Relaxed structures from a DFT study of the reaction SiCl3* → SiCl2* + Cl* (decomposition of an adsorbed fragment; the group's Cl moves to a surface Si atom that is two bonds from its site, and its Si atom bonds to a surface Si atom that is two bonds from its site) at the two atoms of one dimer (Si-SiCl3 and Si-Cl) on otherwise clean Si(001)-2×1

They can include metastable forms and reference structures, such as a clean host or a free molecule. Learned potentials proposed many of the starting structures, and made any amorphous part.

A slab (Cl4H32Si113), relaxed in r2SCAN+rVV10 with the first 64 atoms held:
149
Lattice="15.3748 0 0 0 15.3748 0 0 0 25" pbc="T T F"
H 1.922 0.789 6
H 5.766 0.789 6
H 9.609 0.789 6
H 13.453 0.789 6
H 1.922 3.055 6
H 5.766 3.055 6
H 9.609 3.055 6
H 13.453 3.055 6
H 1.922 4.633 6
H 5.766 4.633 6
H 9.609 4.633 6
H 13.453 4.633 6
H 1.922 6.899 6
H 5.766 6.899 6
H 9.609 6.899 6
H 13.453 6.899 6
H 1.922 8.476 6
H 5.766 8.476 6
H 9.609 8.476 6
H 13.453 8.476 6
H 1.922 10.742 6
H 5.766 10.742 6
H 9.609 10.742 6
H 13.453 10.742 6
H 1.922 12.32 6
H 5.766 12.32 6
H 9.609 12.32 6
H 13.453 12.32 6
H 1.922 14.586 6
H 5.766 14.586 6
H 9.609 14.586 6
H 13.453 14.586 6
Si 1.922 1.922 6.968
Si 5.766 1.922 6.968
Si 9.609 1.922 6.968
Si 13.453 1.922 6.968
Si 1.922 5.766 6.968
Si 5.766 5.766 6.968
Si 9.609 5.766 6.968
Si 13.453 5.766 6.968
Si 1.922 9.609 6.968
Si 5.766 9.609 6.968
Si 9.609 9.609 6.968
Si 13.453 9.609 6.968
Si 1.922 13.453 6.968
Si 5.766 13.453 6.968
Si 9.609 13.453 6.968
Si 13.453 13.453 6.968
Si 0 1.922 8.327
Si 3.844 1.922 8.327
Si 7.687 1.922 8.327
Si 11.531 1.922 8.327
Si 0 5.766 8.327
Si 3.844 5.766 8.327
Si 7.687 5.766 8.327
Si 11.531 5.766 8.327
Si 0 9.609 8.327
Si 3.844 9.609 8.327
Si 7.687 9.609 8.327
Si 11.531 9.609 8.327
Si 0 13.453 8.327
Si 3.844 13.453 8.327
Si 7.687 13.453 8.327
Si 11.531 13.453 8.327
Si 3.907 0 9.68
Si 7.673 0 9.686
Si 11.599 0 9.68
Si 15.358 0 9.688
Si 3.866 3.844 9.687
Si 7.63 3.845 9.689
Si 11.544 3.843 9.685
Si 15.317 3.84 9.676
Si 3.904 7.687 9.685
Si 7.655 7.687 9.679
Si 11.586 7.687 9.68
Si 15.36 7.687 9.685
Si 3.866 11.53 9.687
Si 7.63 11.53 9.689
Si 11.544 11.532 9.685
Si 15.317 11.534 9.676
Si 1.954 0 10.941
Si 9.646 0 10.937
Si 1.894 3.843 10.938
Si 1.951 7.688 10.947
Si 9.622 7.688 10.925
Si 1.894 11.532 10.937
Si 9.583 3.849 10.958
Si 9.583 11.526 10.958
Si 5.792 0 11.138
Si 13.48 0 11.146
Si 13.429 3.829 11.125
Si 13.476 7.688 11.131
Si 13.429 11.546 11.125
Si 5.743 3.851 11.151
Si 5.787 7.687 11.15
Si 5.742 11.524 11.15
Si 1.921 1.923 12.266
Si 9.615 1.917 12.273
Si 1.917 5.761 12.269
Si 9.569 5.784 12.262
Si 1.916 9.614 12.27
Si 9.569 9.592 12.263
Si 1.921 13.452 12.265
Si 9.615 13.458 12.272
Si 5.759 1.92 12.547
Si 13.47 5.75 12.517
Si 13.469 9.625 12.516
Si 5.76 13.455 12.547
Si 13.452 1.921 12.556
Si 5.771 5.771 12.57
Si 5.77 9.604 12.569
Si 13.452 13.454 12.557
Si 11.432 5.779 13.731
Si 11.432 9.596 13.732
Si 3.734 1.816 13.804
Si 11.426 1.801 13.82
Si 0.108 2.029 13.804
Si 7.789 2.012 13.794
Si 0.097 5.64 13.797
Si 7.809 5.71 13.82
Si 3.731 5.867 13.806
Si 3.731 9.508 13.806
Si 0.096 9.734 13.797
Si 7.809 9.665 13.82
Si 0.108 13.345 13.804
Si 7.789 13.361 13.794
Si 3.734 13.56 13.804
Si 11.425 13.574 13.819
Si 0.997 0 14.534
Si 8.68 0 14.548
Si 2.844 3.841 14.543
Si 10.494 3.803 14.547
Si 0.941 7.686 14.511
Si 2.846 11.534 14.543
Si 10.492 11.572 14.546
Si 8.397 7.688 14.994
Si 10.804 7.688 14.955
Si 8.281 3.84 15.221
Si 3.148 7.688 15.223
Si 8.279 11.535 15.223
Si 3.219 0 15.262
Si 10.905 0 15.284
Si 0.618 3.839 15.272
Si 0.618 11.535 15.272
Cl 11.705 7.688 16.826
Si 7.857 7.686 17.266
Cl 5.827 7.685 17.524
Cl 8.607 6.034 18.208
Cl 8.606 9.338 18.21

A slab (Cl4H32Si113), relaxed in r2SCAN+rVV10 with the first 64 atoms held:
149
Lattice="15.3748 0 0 0 15.3748 0 0 0 25" pbc="T T F"
H 1.922 0.789 6
H 5.766 0.789 6
H 9.609 0.789 6
H 13.453 0.789 6
H 1.922 3.055 6
H 5.766 3.055 6
H 9.609 3.055 6
H 13.453 3.055 6
H 1.922 4.633 6
H 5.766 4.633 6
H 9.609 4.633 6
H 13.453 4.633 6
H 1.922 6.899 6
H 5.766 6.899 6
H 9.609 6.899 6
H 13.453 6.899 6
H 1.922 8.476 6
H 5.766 8.476 6
H 9.609 8.476 6
H 13.453 8.476 6
H 1.922 10.742 6
H 5.766 10.742 6
H 9.609 10.742 6
H 13.453 10.742 6
H 1.922 12.32 6
H 5.766 12.32 6
H 9.609 12.32 6
H 13.453 12.32 6
H 1.922 14.586 6
H 5.766 14.586 6
H 9.609 14.586 6
H 13.453 14.586 6
Si 1.922 1.922 6.968
Si 5.766 1.922 6.968
Si 9.609 1.922 6.968
Si 13.453 1.922 6.968
Si 1.922 5.766 6.968
Si 5.766 5.766 6.968
Si 9.609 5.766 6.968
Si 13.453 5.766 6.968
Si 1.922 9.609 6.968
Si 5.766 9.609 6.968
Si 9.609 9.609 6.968
Si 13.453 9.609 6.968
Si 1.922 13.453 6.968
Si 5.766 13.453 6.968
Si 9.609 13.453 6.968
Si 13.453 13.453 6.968
Si 0 1.922 8.327
Si 3.844 1.922 8.327
Si 7.687 1.922 8.327
Si 11.531 1.922 8.327
Si 0 5.766 8.327
Si 3.844 5.766 8.327
Si 7.687 5.766 8.327
Si 11.531 5.766 8.327
Si 0 9.609 8.327
Si 3.844 9.609 8.327
Si 7.687 9.609 8.327
Si 11.531 9.609 8.327
Si 0 13.453 8.327
Si 3.844 13.453 8.327
Si 7.687 13.453 8.327
Si 11.531 13.453 8.327
Si 3.862 0 9.688
Si 7.624 0 9.684
Si 11.545 0 9.689
Si 15.31 0 9.682
Si 3.903 3.841 9.679
Si 7.672 3.842 9.686
Si 11.592 3.844 9.686
Si 15.356 3.843 9.684
Si 3.857 7.687 9.685
Si 7.629 7.687 9.678
Si 11.559 7.687 9.679
Si 15.312 7.687 9.681
Si 3.902 11.533 9.679
Si 7.673 11.532 9.686
Si 11.592 11.53 9.686
Si 15.356 11.532 9.684
Si 1.891 0 10.941
Si 9.575 0 10.948
Si 1.95 3.842 10.939
Si 1.889 7.687 10.943
Si 9.589 7.687 10.925
Si 1.95 11.533 10.939
Si 9.637 3.845 10.952
Si 9.636 11.53 10.952
Si 5.741 0 11.149
Si 13.425 0 11.143
Si 5.789 3.834 11.134
Si 13.482 3.844 11.142
Si 5.741 7.687 11.132
Si 13.432 7.687 11.143
Si 5.789 11.54 11.134
Si 13.482 11.531 11.142
Si 1.925 1.921 12.268
Si 9.61 1.921 12.281
Si 1.92 5.762 12.267
Si 9.645 5.776 12.255
Si 1.92 9.612 12.266
Si 9.645 9.598 12.254
Si 1.925 13.453 12.268
Si 9.61 13.453 12.282
Si 5.744 5.759 12.529
Si 5.743 9.616 12.529
Si 5.768 1.922 12.561
Si 13.457 1.922 12.552
Si 13.455 5.763 12.551
Si 13.455 9.612 12.551
Si 5.768 13.452 12.56
Si 13.457 13.452 12.551
Si 7.789 5.784 13.74
Si 7.788 9.589 13.739
Si 0.111 1.814 13.803
Si 7.797 1.809 13.825
Si 3.735 2.031 13.809
Si 11.433 2.027 13.81
Si 3.731 5.657 13.801
Si 11.42 5.695 13.789
Si 0.107 5.873 13.805
Si 0.108 9.5 13.805
Si 3.73 9.72 13.801
Si 11.42 9.68 13.789
Si 3.736 13.345 13.809
Si 11.433 13.349 13.81
Si 0.11 13.558 13.804
Si 7.796 13.565 13.825
Si 2.851 0.001 14.544
Si 10.549 0 14.548
Si 0.994 3.845 14.539
Si 2.854 7.688 14.534
Si 0.995 11.528 14.54
Si 8.733 3.812 14.557
Si 8.732 11.562 14.557
Si 8.482 7.687 14.935
Si 10.892 7.688 14.938
Si 10.949 3.862 15.248
Si 10.948 11.513 15.247
Si 0.627 -0.001 15.264
Si 8.324 0 15.277
Si 3.219 3.847 15.27
Si 0.631 7.686 15.267
Si 3.22 11.529 15.27
Cl 5.504 7.686 16.933
Cl 11.595 7.689 16.892
Si 7.561 7.688 17.06
Cl 8.117 6.021 18.101
Cl 8.114 9.358 18.097

A slab (Cl4H34Si113), relaxed in r2SCAN+rVV10 with the first 64 atoms held:
151
Lattice="15.3748 0 0 0 15.3748 0 0 0 25" pbc="T T F"
H 1.922 0.789 6
H 5.766 0.789 6
H 9.609 0.789 6
H 13.453 0.789 6
H 1.922 3.055 6
H 5.766 3.055 6
H 9.609 3.055 6
H 13.453 3.055 6
H 1.922 4.633 6
H 5.766 4.633 6
H 9.609 4.633 6
H 13.453 4.633 6
H 1.922 6.899 6
H 5.766 6.899 6
H 9.609 6.899 6
H 13.453 6.899 6
H 1.922 8.476 6
H 5.766 8.476 6
H 9.609 8.476 6
H 13.453 8.476 6
H 1.922 10.742 6
H 5.766 10.742 6
H 9.609 10.742 6
H 13.453 10.742 6
H 1.922 12.32 6
H 5.766 12.32 6
H 9.609 12.32 6
H 13.453 12.32 6
H 1.922 14.586 6
H 5.766 14.586 6
H 9.609 14.586 6
H 13.453 14.586 6
Si 1.922 1.922 6.968
Si 5.766 1.922 6.968
Si 9.609 1.922 6.968
Si 13.453 1.922 6.968
Si 1.922 5.766 6.968
Si 5.766 5.766 6.968
Si 9.609 5.766 6.968
Si 13.453 5.766 6.968
Si 1.922 9.609 6.968
Si 5.766 9.609 6.968
Si 9.609 9.609 6.968
Si 13.453 9.609 6.968
Si 1.922 13.453 6.968
Si 5.766 13.453 6.968
Si 9.609 13.453 6.968
Si 13.453 13.453 6.968
Si 0 1.922 8.327
Si 3.844 1.922 8.327
Si 7.687 1.922 8.327
Si 11.531 1.922 8.327
Si 0 5.766 8.327
Si 3.844 5.766 8.327
Si 7.687 5.766 8.327
Si 11.531 5.766 8.327
Si 0 9.609 8.327
Si 3.844 9.609 8.327
Si 7.687 9.609 8.327
Si 11.531 9.609 8.327
Si 0 13.453 8.327
Si 3.844 13.453 8.327
Si 7.687 13.453 8.327
Si 11.531 13.453 8.327
Si 15.311 -0.001 9.679
Si 3.903 3.846 9.687
Si 7.659 3.846 9.688
Si 15.35 3.844 9.688
Si 11.566 3.852 9.7
Si 3.861 7.681 9.676
Si 7.641 7.683 9.683
Si 11.573 7.674 9.667
Si 15.329 7.685 9.672
Si 3.897 11.539 9.672
Si 7.664 11.534 9.675
Si 11.603 11.541 9.668
Si 15.363 11.535 9.682
Si 3.871 15.372 9.695
Si 7.636 15.372 9.704
Si 11.524 15.368 9.705
Si 1.891 0.005 10.938
Si 1.946 3.847 10.943
Si 9.619 7.65 10.919
Si 1.9 7.69 10.94
Si 1.952 11.537 10.942
Si 9.645 11.556 10.905
Si 9.603 3.867 10.977
Si 9.57 15.356 11.017
Si 13.466 3.846 11.144
Si 5.738 7.673 11.121
Si 13.45 7.679 11.117
Si 13.485 11.537 11.131
Si 5.777 11.55 11.119
Si 13.421 15.373 11.132
Si 5.788 3.846 11.153
Si 5.75 15.366 11.169
Si 9.702 9.606 12.132
Si 1.918 1.924 12.268
Si 9.569 1.942 12.295
Si 1.916 5.77 12.27
Si 9.569 5.79 12.325
Si 1.938 9.613 12.264
Si 9.545 13.401 12.339
Si 1.91 13.461 12.266
Si 13.455 1.915 12.544
Si 13.46 5.773 12.545
Si 5.74 9.613 12.474
Si 13.499 9.603 12.509
Si 13.448 13.455 12.546
Si 5.763 1.924 12.566
Si 5.757 5.776 12.566
Si 5.77 13.435 12.589
Si 7.856 9.603 13.498
Si 11.457 9.609 13.692
Si 0.104 1.818 13.804
Si 7.788 1.879 13.827
Si 3.73 2.034 13.808
Si 11.42 1.964 13.786
Si 3.728 5.661 13.804
Si 11.417 5.76 13.775
Si 0.106 5.887 13.811
Si 0.123 9.495 13.792
Si 3.753 9.722 13.798
Si 3.723 13.352 13.803
Si 11.415 13.379 13.803
Si 0.095 13.572 13.803
Si 7.759 5.827 13.877
Si 7.772 13.423 13.924
Si 2.847 0.006 14.545
Si 0.986 3.852 14.535
Si 2.864 7.697 14.536
Si 0.975 11.537 14.517
Si 10.457 15.359 14.567
Si 10.826 7.724 14.924
Si 8.372 3.846 15.015
Si 10.785 3.864 15.027
Si 8.424 7.862 14.977
Si 8.384 11.335 14.992
Si 10.784 11.442 14.993
Si 3.188 11.534 15.241
Si 8.259 15.369 15.211
Si 0.62 0.006 15.266
Si 3.207 3.849 15.266
Si 0.641 7.698 15.274
H 11.317 3.855 16.418
H 11.346 11.414 16.373
Si 7.805 9.574 16.545
Cl 11.632 7.762 16.839
Cl 5.753 9.477 16.813
Cl 7.663 3.842 16.966
Cl 8.664 9.606 18.41

A slab (Cl4H32Si113), relaxed in r2SCAN+rVV10 with the first 64 atoms held:
149
Lattice="15.3748 0 0 0 15.3748 0 0 0 25" pbc="T T F"
H 1.922 0.789 6
H 5.766 0.789 6
H 9.609 0.789 6
H 13.453 0.789 6
H 1.922 3.055 6
H 5.766 3.055 6
H 9.609 3.055 6
H 13.453 3.055 6
H 1.922 4.633 6
H 5.766 4.633 6
H 9.609 4.633 6
H 13.453 4.633 6
H 1.922 6.899 6
H 5.766 6.899 6
H 9.609 6.899 6
H 13.453 6.899 6
H 1.922 8.476 6
H 5.766 8.476 6
H 9.609 8.476 6
H 13.453 8.476 6
H 1.922 10.742 6
H 5.766 10.742 6
H 9.609 10.742 6
H 13.453 10.742 6
H 1.922 12.32 6
H 5.766 12.32 6
H 9.609 12.32 6
H 13.453 12.32 6
H 1.922 14.586 6
H 5.766 14.586 6
H 9.609 14.586 6
H 13.453 14.586 6
Si 1.922 1.922 6.968
Si 5.766 1.922 6.968
Si 9.609 1.922 6.968
Si 13.453 1.922 6.968
Si 1.922 5.766 6.968
Si 5.766 5.766 6.968
Si 9.609 5.766 6.968
Si 13.453 5.766 6.968
Si 1.922 9.609 6.968
Si 5.766 9.609 6.968
Si 9.609 9.609 6.968
Si 13.453 9.609 6.968
Si 1.922 13.453 6.968
Si 5.766 13.453 6.968
Si 9.609 13.453 6.968
Si 13.453 13.453 6.968
Si 0 1.922 8.327
Si 3.844 1.922 8.327
Si 7.687 1.922 8.327
Si 11.531 1.922 8.327
Si 0 5.766 8.327
Si 3.844 5.766 8.327
Si 7.687 5.766 8.327
Si 11.531 5.766 8.327
Si 0 9.609 8.327
Si 3.844 9.609 8.327
Si 7.687 9.609 8.327
Si 11.531 9.609 8.327
Si 0 13.453 8.327
Si 3.844 13.453 8.327
Si 7.687 13.453 8.327
Si 11.531 13.453 8.327
Si 15.312 0 9.677
Si 3.905 3.846 9.687
Si 7.662 3.846 9.691
Si 15.351 3.844 9.688
Si 11.565 3.852 9.701
Si 3.859 7.681 9.674
Si 7.637 7.683 9.68
Si 11.57 7.674 9.667
Si 15.329 7.685 9.671
Si 3.9 11.539 9.672
Si 7.67 11.535 9.679
Si 11.602 11.541 9.669
Si 15.364 11.535 9.681
Si 3.871 15.371 9.694
Si 7.635 15.372 9.701
Si 11.521 15.368 9.706
Si 1.891 0.005 10.935
Si 1.948 3.847 10.943
Si 1.9 7.689 10.939
Si 9.614 7.65 10.917
Si 1.954 11.537 10.94
Si 9.649 11.559 10.916
Si 9.605 3.866 10.985
Si 9.566 15.354 11.018
Si 13.421 -0.001 11.129
Si 13.467 3.846 11.142
Si 5.734 7.673 11.118
Si 13.449 7.68 11.114
Si 13.486 11.538 11.127
Si 5.779 11.55 11.121
Si 5.789 3.846 11.155
Si 5.748 15.364 11.167
Si 9.699 9.605 12.135
Si 1.918 1.923 12.267
Si 9.564 1.94 12.304
Si 1.917 5.77 12.27
Si 9.566 5.79 12.33
Si 1.939 9.613 12.263
Si 1.914 13.461 12.264
Si 9.547 13.404 12.354
Si 13.462 1.915 12.54
Si 13.464 5.773 12.541
Si 5.737 9.61 12.472
Si 13.504 9.604 12.503
Si 13.459 13.457 12.54
Si 5.761 1.92 12.565
Si 5.756 5.779 12.566
Si 5.772 13.436 12.59
Si 7.85 9.6 13.499
Si 11.468 9.606 13.687
Si 0.106 1.814 13.804
Si 7.78 1.87 13.83
Si 3.728 2.031 13.807
Si 11.432 1.961 13.787
Si 3.728 5.661 13.807
Si 11.425 5.769 13.772
Si 0.106 5.885 13.809
Si 0.124 9.495 13.79
Si 3.752 9.72 13.798
Si 3.723 13.349 13.803
Si 11.437 13.39 13.807
Si 0.101 13.574 13.801
Si 7.756 5.834 13.879
Si 7.77 13.432 13.93
Si 2.843 0.003 14.544
Si 0.983 3.849 14.536
Si 2.858 7.695 14.537
Si 0.976 11.537 14.515
Si 10.469 15.36 14.572
Si 10.831 7.728 14.93
Si 10.765 11.451 14.929
Si 8.354 3.845 15.007
Si 10.756 3.864 14.964
Si 8.428 7.866 14.983
Si 8.377 11.34 14.987
Si 3.189 11.533 15.243
Si 8.264 15.37 15.223
Si 0.617 0.004 15.272
Si 3.205 3.846 15.263
Si 0.634 7.697 15.271
Si 7.819 9.584 16.549
Cl 11.639 7.763 16.842
Cl 5.768 9.494 16.826
Cl 7.634 3.844 16.953
Cl 8.678 9.618 18.414

A slab (Cl4H32Si113), relaxed in r2SCAN+rVV10 with the first 64 atoms held:
149
Lattice="15.3748 0 0 0 15.3748 0 0 0 25" pbc="T T F"
H 1.922 0.789 6
H 5.766 0.789 6
H 9.609 0.789 6
H 13.453 0.789 6
H 1.922 3.055 6
H 5.766 3.055 6
H 9.609 3.055 6
H 13.453 3.055 6
H 1.922 4.633 6
H 5.766 4.633 6
H 9.609 4.633 6
H 13.453 4.633 6
H 1.922 6.899 6
H 5.766 6.899 6
H 9.609 6.899 6
H 13.453 6.899 6
H 1.922 8.476 6
H 5.766 8.476 6
H 9.609 8.476 6
H 13.453 8.476 6
H 1.922 10.742 6
H 5.766 10.742 6
H 9.609 10.742 6
H 13.453 10.742 6
H 1.922 12.32 6
H 5.766 12.32 6
H 9.609 12.32 6
H 13.453 12.32 6
H 1.922 14.586 6
H 5.766 14.586 6
H 9.609 14.586 6
H 13.453 14.586 6
Si 1.922 1.922 6.968
Si 5.766 1.922 6.968
Si 9.609 1.922 6.968
Si 13.453 1.922 6.968
Si 1.922 5.766 6.968
Si 5.766 5.766 6.968
Si 9.609 5.766 6.968
Si 13.453 5.766 6.968
Si 1.922 9.609 6.968
Si 5.766 9.609 6.968
Si 9.609 9.609 6.968
Si 13.453 9.609 6.968
Si 1.922 13.453 6.968
Si 5.766 13.453 6.968
Si 9.609 13.453 6.968
Si 13.453 13.453 6.968
Si 0 1.922 8.327
Si 3.844 1.922 8.327
Si 7.687 1.922 8.327
Si 11.531 1.922 8.327
Si 0 5.766 8.327
Si 3.844 5.766 8.327
Si 7.687 5.766 8.327
Si 11.531 5.766 8.327
Si 0 9.609 8.327
Si 3.844 9.609 8.327
Si 7.687 9.609 8.327
Si 11.531 9.609 8.327
Si 0 13.453 8.327
Si 3.844 13.453 8.327
Si 7.687 13.453 8.327
Si 11.531 13.453 8.327
Si 3.876 0.002 9.7
Si 7.647 0.002 9.703
Si 11.545 0.008 9.696
Si 15.317 0 9.677
Si 3.886 3.837 9.668
Si 7.654 3.843 9.67
Si 11.592 3.831 9.675
Si 15.352 3.839 9.685
Si 3.872 7.695 9.683
Si 7.644 7.69 9.684
Si 11.584 7.698 9.66
Si 15.339 7.69 9.668
Si 3.897 11.528 9.685
Si 7.649 11.528 9.688
Si 11.551 11.524 9.708
Si 15.342 11.533 9.691
Si 1.943 3.839 10.941
Si 9.623 3.817 10.906
Si 1.907 7.686 10.941
Si 9.631 7.71 10.905
Si 1.941 11.529 10.943
Si 1.894 15.371 10.94
Si 9.594 0.023 10.997
Si 9.581 11.509 10.991
Si 13.435 0.002 11.134
Si 5.765 3.834 11.108
Si 13.474 3.829 11.14
Si 5.749 7.709 11.138
Si 13.46 7.693 11.107
Si 13.454 11.539 11.15
Si 5.765 0.005 11.174
Si 5.778 11.522 11.153
Si 9.704 5.765 12.139
Si 1.905 1.917 12.268
Si 9.581 1.967 12.33
Si 1.939 5.762 12.264
Si 1.92 9.606 12.27
Si 9.545 9.565 12.318
Si 1.916 13.451 12.27
Si 9.592 13.451 12.299
Si 5.74 5.76 12.48
Si 13.505 5.775 12.503
Si 13.473 9.601 12.53
Si 13.432 1.91 12.56
Si 5.752 1.95 12.573
Si 5.776 9.608 12.593
Si 5.761 13.441 12.568
Si 13.444 13.465 12.558
Si 7.857 5.777 13.506
Si 11.473 5.767 13.693
Si 0.087 1.799 13.804
Si 11.392 1.876 13.813
Si 3.715 2.034 13.805
Si 3.75 5.654 13.801
Si 0.124 5.877 13.79
Si 0.109 9.487 13.81
Si 11.433 9.567 13.752
Si 3.73 9.718 13.809
Si 3.727 13.34 13.809
Si 7.783 13.351 13.836
Si 0.1 13.56 13.805
Si 11.418 13.567 13.825
Si 7.749 2.049 13.899
Si 7.786 9.615 13.916
Si 0.967 3.833 14.52
Si 2.861 7.682 14.537
Si 0.976 11.526 14.539
Si 2.849 15.372 14.541
Si 8.677 0.008 14.59
Si 10.507 11.55 14.558
Si 10.858 3.877 14.941
Si 10.803 7.639 14.94
Si 8.453 4.069 15.006
Si 8.406 7.529 14.974
Si 10.895 0.031 15.233
Si 3.182 3.846 15.251
Si 0.636 7.674 15.271
Si 3.197 11.528 15.268
Si 8.304 11.516 15.263
Si 0.625 15.37 15.267
Si 7.834 5.813 16.562
Cl 5.776 5.841 16.796
Cl 11.612 7.68 16.848
Cl 11.661 3.898 16.854
Cl 8.653 5.811 18.442

A slab (Cl4H32Si113), relaxed in r2SCAN+rVV10 with the first 64 atoms held:
149
Lattice="15.3748 0 0 0 15.3748 0 0 0 25" pbc="T T F"
H 1.922 0.789 6
H 5.766 0.789 6
H 9.609 0.789 6
H 13.453 0.789 6
H 1.922 3.055 6
H 5.766 3.055 6
H 9.609 3.055 6
H 13.453 3.055 6
H 1.922 4.633 6
H 5.766 4.633 6
H 9.609 4.633 6
H 13.453 4.633 6
H 1.922 6.899 6
H 5.766 6.899 6
H 9.609 6.899 6
H 13.453 6.899 6
H 1.922 8.476 6
H 5.766 8.476 6
H 9.609 8.476 6
H 13.453 8.476 6
H 1.922 10.742 6
H 5.766 10.742 6
H 9.609 10.742 6
H 13.453 10.742 6
H 1.922 12.32 6
H 5.766 12.32 6
H 9.609 12.32 6
H 13.453 12.32 6
H 1.922 14.586 6
H 5.766 14.586 6
H 9.609 14.586 6
H 13.453 14.586 6
Si 1.922 1.922 6.968
Si 5.766 1.922 6.968
Si 9.609 1.922 6.968
Si 13.453 1.922 6.968
Si 1.922 5.766 6.968
Si 5.766 5.766 6.968
Si 9.609 5.766 6.968
Si 13.453 5.766 6.968
Si 1.922 9.609 6.968
Si 5.766 9.609 6.968
Si 9.609 9.609 6.968
Si 13.453 9.609 6.968
Si 1.922 13.453 6.968
Si 5.766 13.453 6.968
Si 9.609 13.453 6.968
Si 13.453 13.453 6.968
Si 0 1.922 8.327
Si 3.844 1.922 8.327
Si 7.687 1.922 8.327
Si 11.531 1.922 8.327
Si 0 5.766 8.327
Si 3.844 5.766 8.327
Si 7.687 5.766 8.327
Si 11.531 5.766 8.327
Si 0 9.609 8.327
Si 3.844 9.609 8.327
Si 7.687 9.609 8.327
Si 11.531 9.609 8.327
Si 0 13.453 8.327
Si 3.844 13.453 8.327
Si 7.687 13.453 8.327
Si 11.531 13.453 8.327
Si 3.876 0.002 9.696
Si 7.659 0.011 9.715
Si 11.541 0.009 9.705
Si 3.887 3.837 9.667
Si 7.653 3.841 9.669
Si 11.592 3.83 9.672
Si 15.358 3.837 9.677
Si 3.862 7.695 9.679
Si 7.635 7.69 9.678
Si 11.572 7.699 9.665
Si 15.331 7.693 9.669
Si 3.9 11.527 9.686
Si 7.66 11.527 9.688
Si 11.563 11.524 9.706
Si 15.345 11.531 9.692
Si 15.316 15.372 9.68
Si 1.945 3.84 10.939
Si 9.624 3.823 10.905
Si 1.9 7.691 10.942
Si 9.612 7.75 10.907
Si 1.946 11.528 10.944
Si 1.897 15.364 10.939
Si 9.605 0.024 11.035
Si 9.596 11.512 10.983
Si 5.765 3.835 11.11
Si 13.48 3.824 11.126
Si 5.739 7.713 11.126
Si 13.453 7.712 11.11
Si 5.786 11.519 11.148
Si 13.433 15.35 11.142
Si 5.763 -0.002 11.166
Si 13.465 11.528 11.153
Si 9.667 5.783 12.106
Si 1.913 1.915 12.259
Si 1.937 5.763 12.26
Si 1.917 9.608 12.278
Si 9.594 9.589 12.339
Si 1.918 13.448 12.276
Si 9.639 13.437 12.31
Si 9.569 2.002 12.377
Si 13.476 1.904 12.54
Si 5.723 5.768 12.471
Si 13.527 5.773 12.47
Si 5.738 1.943 12.565
Si 5.777 9.604 12.586
Si 13.435 9.604 12.558
Si 5.763 13.437 12.56
Si 13.426 13.442 12.576
Si 7.835 5.789 13.5
Si 11.486 5.819 13.626
Si 0.11 1.79 13.806
Si 3.71 2.028 13.804
Si 3.743 5.659 13.799
Si 0.124 5.878 13.79
Si 0.093 9.494 13.806
Si 3.735 9.72 13.812
Si 11.408 9.704 13.812
Si 3.735 13.331 13.814
Si 11.404 13.324 13.847
Si 7.799 13.363 13.796
Si 0.095 13.545 13.802
Si 11.485 1.828 13.858
Si 7.713 2.031 13.918
Si 7.793 9.577 13.89
Si 0.973 3.834 14.515
Si 2.856 7.688 14.536
Si 0.982 11.519 14.543
Si 2.851 15.36 14.54
Si 8.643 0.002 14.6
Si 10.696 3.869 14.574
Si 10.852 7.679 14.907
Si 8.374 4.062 15.004
Si 8.451 7.525 14.961
Si 8.579 11.492 15.061
Si 10.875 15.299 15.066
Si 3.186 3.846 15.248
Si 0.631 7.681 15.265
Si 3.205 11.524 15.277
Si 10.983 11.497 15.315
Si 0.628 15.354 15.266
Si 7.869 5.845 16.562
Cl 5.817 5.853 16.822
Cl 11.66 7.533 16.816
Cl 7.616 11.561 16.914
Cl 8.727 5.788 18.422
